Relaxed crystal structures

Ca7TlIn2N2 (Cmmm), relaxed in r2SCAN+rVV10:
{"group": "Cmmm", "cell": {"a": 4.873, "b": 24.639, "c": 4.841}, "sites": [["Ca", "2a", 0, 0, 0], ["Ca", "4i", 0, 0.1963, 0], ["Ca", "4i", 0, 0.3995, 0], ["Ca", "4j", 0, 0.0992, 0.5], ["Tl", "2c", 0.5, 0, 0.5], ["In", "4j", 0, 0.2898, 0.5], ["N", "4i", 0, 0.1023, 0]]}

CaTl3 (Pm-3m), relaxed in r2SCAN+rVV10:
{"group": "Pm-3m", "cell": {"a": 4.78}, "sites": [["Ca", "1a", 0, 0, 0], ["Tl", "3c", 0, 0.5, 0.5]]}

BaTl3 (P63/mmc), relaxed in r2SCAN+rVV10:
{"group": "P6_3/mmc", "cell": {"a": 7.641, "c": 5.117}, "sites": [["Ba", "2c", "1/3", "2/3", 0.25], ["Tl", "6h", 0.8519, 0.7038, 0.25]]}

HgTl3 (R-3m), relaxed in r2SCAN+rVV10:
{"group": "R-3m", "cell": {"a": 3.505, "c": 31.459}, "sites": [["Hg", "3a", 0, 0, 0], ["Tl", "3b", 0, 0, 0.5], ["Tl", "6c", 0, 0, 0.2539]]}

YTl6H (P4/nmm), relaxed in r2SCAN+rVV10:
{"group": "P4/nmm", "origin": 2, "cell": {"a": 3.807, "c": 28.02}, "sites": [["H", "2a", 0.75, 0.25, 0], ["Y", "2c", 0.25, 0.25, 0.0433], ["Tl", "2c", 0.25, 0.25, 0.8927], ["Tl", "2c", 0.25, 0.25, 0.174], ["Tl", "2c", 0.25, 0.25, 0.7504], ["Tl", "2c", 0.25, 0.25, 0.3223], ["Tl", "2c", 0.25, 0.25, 0.6071], ["Tl", "2c", 0.25, 0.25, 0.4634]]}

Tl (Im-3m), relaxed in r2SCAN+rVV10:
{"group": "Im-3m", "cell": {"a": 3.872}, "sites": [["Tl", "2a", 0, 0, 0]]}

CaTl5PbH (P4/nmm), relaxed in r2SCAN+rVV10:
{"group": "P4/nmm", "origin": 2, "cell": {"a": 3.731, "c": 30.112}, "sites": [["H", "2a", 0.75, 0.25, 0], ["Ca", "2c", 0.25, 0.25, 0.0424], ["Pb", "2c", 0.25, 0.25, 0.8829], ["Tl", "2c", 0.25, 0.25, 0.1857], ["Tl", "2c", 0.25, 0.25, 0.7394], ["Tl", "2c", 0.25, 0.25, 0.3314], ["Tl", "2c", 0.25, 0.25, 0.6023], ["Tl", "2c", 0.25, 0.25, 0.4648]]}

CaTl5PbH (P4/nmm), relaxed in r2SCAN:
{"group": "P4/nmm", "origin": 2, "cell": {"a": 3.773, "c": 30.349}, "sites": [["H", "2a", 0.75, 0.25, 0], ["Ca", "2c", 0.25, 0.25, 0.0418], ["Pb", "2c", 0.25, 0.25, 0.8835], ["Tl", "2c", 0.25, 0.25, 0.1851], ["Tl", "2c", 0.25, 0.25, 0.7394], ["Tl", "2c", 0.25, 0.25, 0.3313], ["Tl", "2c", 0.25, 0.25, 0.6023], ["Tl", "2c", 0.25, 0.25, 0.4652]]}

SrTl5PbH (P4/nmm), relaxed in r2SCAN+rVV10:
{"group": "P4/nmm", "origin": 2, "cell": {"a": 4.033, "c": 26.871}, "sites": [["H", "2a", 0.75, 0.25, 0], ["Sr", "2c", 0.25, 0.25, 0.0513], ["Pb", "2c", 0.25, 0.25, 0.8655], ["Tl", "2c", 0.25, 0.25, 0.1956], ["Tl", "2c", 0.25, 0.25, 0.7368], ["Tl", "2c", 0.25, 0.25, 0.3303], ["Tl", "2c", 0.25, 0.25, 0.5993], ["Tl", "2c", 0.25, 0.25, 0.467]]}

Ca3Tl2Pb7H4 (P4/mmm), relaxed in r2SCAN+rVV10:
{"group": "P4/mmm", "cell": {"a": 3.689, "c": 27.925}, "sites": [["Ca", "1a", 0, 0, 0], ["H", "4i", 0, 0.5, 0.049], ["Ca", "2h", 0.5, 0.5, 0.0954], ["Pb", "2g", 0, 0, 0.1774], ["Tl", "2h", 0.5, 0.5, 0.2531], ["Pb", "2g", 0, 0, 0.3406], ["Pb", "2h", 0.5, 0.5, 0.418], ["Pb", "1b", 0, 0, 0.5]]}

CaTl5PbH (P4/nmm), relaxed in r2SCAN+rVV10:
{"group": "P4/nmm", "origin": 2, "cell": {"a": 3.776, "c": 29.086}, "sites": [["H", "2a", 0.75, 0.25, 0], ["Ca", "2c", 0.25, 0.25, 0.043], ["Tl", "2c", 0.25, 0.25, 0.8872], ["Pb", "2c", 0.25, 0.25, 0.1779], ["Tl", "2c", 0.25, 0.25, 0.7463], ["Tl", "2c", 0.25, 0.25, 0.3265], ["Tl", "2c", 0.25, 0.25, 0.6037], ["Tl", "2c", 0.25, 0.25, 0.4648]]}

CaHg5TlF (P4/nmm), relaxed in r2SCAN+rVV10:
{"group": "P4/nmm", "origin": 2, "cell": {"a": 3.845, "c": 24.839}, "sites": [["F", "2a", 0.75, 0.25, 0], ["Ca", "2c", 0.25, 0.25, 0.0521], ["Hg", "2c", 0.25, 0.25, 0.8756], ["Hg", "2c", 0.25, 0.25, 0.1866], ["Hg", "2c", 0.25, 0.25, 0.7465], ["Tl", "2c", 0.25, 0.25, 0.3293], ["Hg", "2c", 0.25, 0.25, 0.5981], ["Hg", "2c", 0.25, 0.25, 0.4669]]}

CaMg5TlF (P4/nmm), relaxed in r2SCAN+rVV10:
{"group": "P4/nmm", "origin": 2, "cell": {"a": 3.744, "c": 24.669}, "sites": [["F", "2a", 0.75, 0.25, 0], ["Ca", "2c", 0.25, 0.25, 0.054], ["Tl", "2c", 0.25, 0.25, 0.86], ["Mg", "2c", 0.25, 0.25, 0.2015], ["Mg", "2c", 0.25, 0.25, 0.7318], ["Mg", "2c", 0.25, 0.25, 0.3338], ["Mg", "2c", 0.25, 0.25, 0.5992], ["Mg", "2c", 0.25, 0.25, 0.4671]]}
